Relaxed point defects in Mg3As2 (P-3m1)

Each is one defect in a periodic cell, named by the atoms that it adds and removes. Nearby atoms may have rearranged, and its site needn't be the most stable one. Unless it was free, the lattice is the bulk crystal's, which may come from another functional.

One interstitial H atom (As20HMg30, charge +1), loosely relaxed in HSE06:
51
Lattice="6.3761 -3.6813 6.7112 8.5015 0 -6.7112 4.2508 7.3625 6.7112" pbc="T T T"
Mg 10.621 -1.248 -2.453
As 12.747 -2.455 -1.578
As 6.286 1.19 -1.587
As 10.645 1.202 -1.62
Mg 8.462 2.453 -1.638
Mg 12.665 0.05 -0.077
Mg 8.497 -0.187 0.034
Mg 4.22 0.001 -0.02
Mg 10.769 3.769 0.032
As 14.826 -1.183 1.349
As 8.489 2.471 1.424
As 6.355 -1.222 1.525
As 4.214 2.486 1.528
As 12.755 2.456 1.529
As 10.645 6.148 1.538
As 10.611 -1.237 1.551
Mg 6.364 1.245 2.327
Mg 10.606 1.237 2.337
Mg 8.494 4.924 2.34
Mg 12.735 -2.462 2.426
Mg 8.464 -2.447 2.416
Mg 2.072 1.251 2.376
Mg 14.891 1.276 2.411
Mg 12.774 4.914 2.394
H 14.501 -0.917 2.846
Mg 4.251 2.458 4.249
Mg 8.469 2.474 4.219
Mg 6.345 -1.209 4.268
Mg 10.572 -1.217 4.29
Mg 12.727 2.456 4.269
Mg 17.008 2.467 4.271
Mg 6.382 6.15 4.293
Mg 10.623 6.105 4.28
As 6.375 1.239 5.099
As 10.594 1.254 5.084
As 14.871 1.292 5.128
As 4.252 4.898 5.116
As 8.493 4.897 5.105
As 12.753 4.895 5.128
As 8.442 -2.434 5.19
Mg 8.584 0.13 6.638
Mg 4.219 7.208 6.636
Mg 6.386 3.67 6.658
Mg 10.602 3.695 6.674
Mg 14.877 3.703 6.679
Mg 12.573 0.11 6.755
As 8.502 2.468 8.233
As 6.373 6.154 8.226
As 12.732 2.484 8.251
Mg 10.617 1.256 9.112
Mg 8.488 4.915 9.085

One interstitial H atom (As20HMg30, atomic moments summing to 0.5 μB), relaxed in HSE06:
51
Lattice="6.3761 -3.6813 6.7112 8.5015 0 -6.7112 4.2508 7.3625 6.7112" pbc="T T T"
Mg 10.608 -1.221 -2.489
Mg 8.398 2.511 -1.822
As 12.717 -2.456 -1.649
As 10.596 1.231 -1.643
As 6.271 1.165 -1.456
Mg 12.7 0.025 -0.115
Mg 12.703 7.24 -0.073
Mg 8.507 -0.134 0.018
Mg 4.204 -0.013 -0.027
Mg 10.72 3.766 0.038
As 14.949 -1.251 1.01
As 10.703 -1.244 1.547
As 4.215 2.49 1.538
As 8.521 2.47 1.462
As 6.393 -1.248 1.557
As 12.796 2.429 1.553
As 10.66 6.223 1.592
Mg 6.366 1.241 2.315
Mg 10.636 1.231 2.336
Mg 2.024 1.28 2.335
Mg 8.515 4.939 2.335
Mg 8.528 -2.463 2.395
Mg 12.765 4.908 2.382
Mg 12.95 -2.303 2.492
Mg 14.838 1.009 2.477
H 14.106 -0.76 3.124
Mg 4.222 2.469 4.237
Mg 8.484 2.469 4.208
Mg 16.948 2.46 4.245
Mg 6.38 -1.234 4.318
Mg 10.636 -1.233 4.274
Mg 12.765 2.466 4.291
Mg 6.365 6.1 4.294
Mg 10.619 6.142 4.286
As 6.357 1.26 5.047
As 8.519 -2.473 5.115
As 10.611 1.247 5.078
As 4.201 4.906 5.131
As 8.502 4.883 5.116
As 12.755 4.914 5.135
As 14.877 1.345 5.266
Mg 8.596 0.111 6.635
Mg 6.378 3.602 6.694
Mg 10.605 3.696 6.677
Mg 14.955 3.756 6.697
Mg 12.588 0.096 6.774
As 8.42 2.419 8.248
As 6.372 6.151 8.208
As 12.712 2.453 8.264
Mg 10.573 1.265 9.111
Mg 8.488 4.897 9.059
